Relaxed crystal structures

GaTe (R3m), relaxed in r2SCAN:
{"group": "R3m", "cell": {"a": 4.093, "c": 26.355}, "sites": [["Ga", "3a", 0, 0, 0], ["Ga", "3a", 0, 0, 0.0924], ["Te", "3a", 0, 0, 0.8066], ["Te", "3a", 0, 0, 0.6191]]}

Ga2TeSe (R3m), relaxed in r2SCAN:
{"group": "R3m", "cell": {"a": 3.941, "c": 25.562}, "sites": [["Ga", "3a", 0, 0, 0], ["Ga", "3a", 0, 0, 0.0953], ["Se", "3a", 0, 0, 0.8044], ["Te", "3a", 0, 0, 0.6152]]}

GaTaN2 (R3m), relaxed in r2SCAN:
{"group": "R3m", "cell": {"a": 3.034, "c": 16.621}, "sites": [["Ga", "3a", 0, 0, 0], ["N", "3a", 0, 0, 0.1105], ["N", "3a", 0, 0, 0.2767], ["Ta", "3a", 0, 0, 0.5169]]}

InGaTe2 (I4/mcm), no spin, relaxed in r2SCAN:
{"group": "I4/mcm", "cell": {"a": 8.539, "c": 6.786}, "sites": [["In", "4a", 0, 0, 0.25], ["Ga", "4b", 0, 0.5, 0.25], ["Te", "8h", 0.1688, 0.6688, 0]]}

GaAlTe2 (R3m), relaxed in r2SCAN:
{"group": "R3m", "cell": {"a": 4.094, "c": 26.639}, "sites": [["Al", "3a", 0, 0, 0], ["Ga", "3a", 0, 0, 0.0933], ["Te", "3a", 0, 0, 0.8074], ["Te", "3a", 0, 0, 0.6197]]}

GaSiAsSe (R3m), relaxed in r2SCAN:
{"group": "R3m", "cell": {"a": 3.715, "c": 24.906}, "sites": [["Si", "3a", 0, 0, 0], ["Ga", "3a", 0, 0, 0.0964], ["Se", "3a", 0, 0, 0.8101], ["As", "3a", 0, 0, 0.6238]]}
